Relaxed structures: Pnma Ca2SiO4(010) on I-42d CuBSe2(101)

1 cell of Ca2SiO4(010) on 2 of CuBSe2(101), with [001] along [010]; the film is strained by +4.0% and −1.6% in the plane and −0.9% along its normal. The learned potential PET-MAD placed the film on the substrate, for up to three pairs of terminations. DFT then relaxed up to 6 Å on each side of the interface, with the rest of the substrate held and the rest of the film rigid, and the same atoms of each slab alone.

The strained slab of Pnma Ca2SiO4(010) alone (24 Ca, 48 O and 12 Si atoms), relaxed in r2SCAN+rVV10:
84
Lattice="5.2733 0 0 0 10.9908 0 0 0 33.6" pbc="T T F"
O 1.281 1.936 7.11
Ca 0.03 10.919 7.085
O 0.303 8.578 7.559
O 0.639 5.743 8.201
O 3.768 1.359 8.314
Si 2.124 1.475 8.426
Ca 5.215 3.603 8.437
Si 0.009 7.238 8.521
O 3.689 7.112 8.737
O 1.487 10.963 8.69
Ca 2.376 8.901 8.829
O 1.523 2.385 9.671
Ca 2.341 5.803 9.919
O 0.875 7.638 9.911
Ca 5.096 0.588 10.207
O 4.075 4.057 10.451
O 3.593 9.755 10.527
O 3.916 6.34 11.733
O 3.541 0.959 11.841
Ca 2.4 2.905 11.833
O 1.034 4.922 11.779
Si 4.67 4.875 11.762
Ca 5.067 8.303 11.804
Si 2.846 10.443 11.82
O 1.213 10.508 11.788
O 4 4.16 13.1
O 3.504 9.656 13.101
Ca 5.072 0.46 13.459
Ca 2.435 5.954 13.457
O 1.364 2.257 13.818
O 0.869 7.751 13.816
O 1.343 0.029 15.129
Si 2.049 1.529 15.13
O 3.686 1.472 15.129
Ca 5.028 3.555 15.129
O 0.891 5.524 15.129
Si 0.184 7.023 15.129
O 3.82 6.963 15.127
Ca 2.481 9.048 15.129
O 1.365 2.253 16.445
O 0.867 7.749 16.444
Ca 5.071 0.46 16.8
Ca 2.435 5.955 16.8
O 4.001 4.16 17.155
O 3.502 9.656 17.157
O 3.527 0.892 18.471
Ca 2.386 2.86 18.471
O 1.049 4.941 18.47
Si 4.685 4.885 18.469
O 3.981 6.386 18.47
Ca 5.116 8.358 18.471
O 1.183 10.444 18.472
Si 2.82 10.384 18.471
O 4 4.16 19.783
O 3.504 9.656 19.783
Ca 5.072 0.46 20.142
Ca 2.435 5.954 20.14
O 1.364 2.257 20.501
O 0.869 7.751 20.499
Si 2.035 1.544 21.84
O 3.67 1.497 21.824
Ca 5.038 3.51 21.773
O 0.9 5.458 21.76
O 3.853 6.9 21.808
Si 0.211 6.966 21.78
Ca 2.43 9.104 21.799
O 1.283 0.079 21.865
O 1.436 2.358 23.15
O 0.961 7.652 23.071
Ca 2.47 5.827 23.387
Ca 4.979 0.602 23.674
O 3.51 9.759 23.693
O 4.158 4.037 23.925
Ca 5.014 8.497 24.768
O 4.128 6.443 24.913
O 1.052 10.29 24.863
Si 2.644 10.166 25.083
Ca 2.58 2.814 25.164
Si 4.763 4.939 25.174
O 1.133 5.052 25.28
O 3.272 0.669 25.396
O 2.933 8.826 26.045
O 3.924 4.469 26.488
Ca 2.659 6.472 26.515

The interface (16 B, 24 Ca, 16 Cu, 48 O, 32 Se and 12 Si atoms), relaxed in r2SCAN+rVV10:
148
Lattice="5.2733 0 0 0 10.9908 0 0 0 51.2" pbc="T T F"
Se 3.919 0.525 6.527
Se 1.282 6.02 6.527
Se 3.727 3.812 7.225
Se 1.09 9.307 7.225
B 2.926 1.992 7.411
B 0.29 7.487 7.411
B 2.629 5.412 7.945
B 5.266 10.907 7.945
Se 1.237 1.632 8.341
Se 3.874 7.128 8.341
Cu 5.215 3.471 9.073
Cu 2.579 8.966 9.073
Se 1.568 5.069 9.699
Se 4.205 10.565 9.699
Cu 2.64 1.29 10.232
Cu 0.004 6.785 10.232
Se 3.953 3.096 11.048
Se 1.316 8.592 11.048
B 2.634 4.658 11.424
B 5.271 10.153 11.424
Se 1.075 0.86 11.992
Se 3.712 6.356 11.992
B 0 2.55 12.57
B 2.637 8.046 12.57
Se 1.318 4.124 12.935
Se 3.955 9.619 12.935
Cu 2.637 0.435 13.727
Cu 0 5.931 13.727
Se 4.198 2.125 14.305
Se 1.562 7.621 14.305
Cu 2.637 3.815 14.883
Cu 0 9.311 14.883
Se 1.318 0.127 15.675
Se 3.955 5.622 15.675
B 0 1.7 16.04
B 2.637 7.196 16.04
Se 1.075 3.39 16.618
Se 3.712 8.886 16.618
B 0 5.08 17.197
B 2.637 10.576 17.197
Se 3.955 1.159 17.562
Se 1.318 6.654 17.562
Cu 2.637 2.965 18.353
Cu 0 8.461 18.353
Se 4.182 4.667 18.919
Se 1.555 10.152 18.928
Cu 2.613 6.329 19.514
Cu 5.219 0.81 19.584
Se 1.268 2.672 20.24
Se 3.957 8.127 20.272
B 2.639 9.666 20.64
B 5.237 4.225 20.659
Se 1.075 5.888 21.236
Se 3.595 0.436 21.296
B 2.509 2.228 21.806
B 5.224 7.56 21.819
Se 1.318 9.118 22.144
Se 3.913 3.716 22.181
Cu 0.365 0.25 22.311
Cu 2.831 5.81 22.793
Se 1.618 1.76 23.622
Se 4.607 7.072 23.692
Cu 2.658 8.269 23.806
Cu 5.099 3.06 24.289
Ca 4.165 0.188 24.858
O 2.805 9.439 25.388
O 3.801 3.557 25.544
O 0.448 10.274 26.52
O 2.82 0.686 26.603
O 3.579 6.116 26.582
Si 4.22 4.623 26.741
Si 2.082 10.2 26.655
Ca 1.891 2.795 26.791
Ca 4.379 8.143 26.754
O 0.551 4.623 26.883
O 3.377 4.013 28.045
O 2.763 9.465 27.952
Ca 1.884 5.876 28.153
Ca 4.423 0.311 28.28
O 0.737 2.03 28.648
O 0.25 7.642 28.655
O 3.061 1.249 29.942
O 0.327 5.37 29.931
O 3.236 6.812 29.949
Si 4.871 6.848 29.95
Si 1.425 1.318 29.96
Ca 4.462 3.415 29.972
Ca 1.856 8.862 30.015
O 0.7 10.816 29.955
O 0.769 2.081 31.265
O 0.273 7.577 31.265
Ca 4.475 0.286 31.623
Ca 1.839 5.783 31.622
O 3.404 3.986 31.981
O 2.909 9.48 31.983
O 2.93 0.717 33.294
Ca 1.793 2.689 33.293
Si 4.089 4.714 33.294
O 0.453 4.774 33.292
O 3.382 6.213 33.293
Ca 4.519 8.182 33.294
Si 2.224 10.208 33.295
O 0.587 10.264 33.294
O 3.407 3.987 34.608
O 2.908 9.483 34.609
Ca 4.475 0.285 34.965
Ca 1.839 5.782 34.965
O 0.771 2.081 35.321
O 0.272 7.577 35.319
O 3.09 1.293 36.637
Si 1.453 1.353 36.635
Ca 4.43 3.379 36.636
O 0.292 5.351 36.634
O 3.225 6.795 36.635
Si 4.862 6.852 36.634
Ca 1.887 8.877 36.636
O 0.746 10.845 36.635
O 0.769 2.081 37.948
O 0.273 7.577 37.947
Ca 4.475 0.286 38.306
Ca 1.839 5.783 38.304
O 3.404 3.986 38.664
O 2.909 9.48 38.666
Si 4.062 4.771 39.945
O 3.373 6.279 39.924
Ca 4.509 8.227 39.937
O 2.99 0.667 40.03
Ca 1.843 2.633 39.963
O 0.42 4.837 39.973
O 0.604 10.239 39.989
Si 2.239 10.193 40.004
O 3.313 4.085 41.236
O 2.837 9.379 41.314
Ca 1.803 5.91 41.551
Ca 4.567 0.144 41.839
O 0.763 1.978 41.858
O 0.115 7.699 42.089
Ca 4.533 3.24 42.933
O 3.221 1.447 43.028
O 0.145 5.294 43.078
Si 1.629 1.571 43.248
Si 4.784 6.798 43.339
Ca 1.693 8.923 43.328
O 3.14 6.684 43.445
O 1.001 0.077 43.561
O 1.341 2.911 44.21
Ca 1.614 5.265 44.679
O 0.349 7.268 44.653
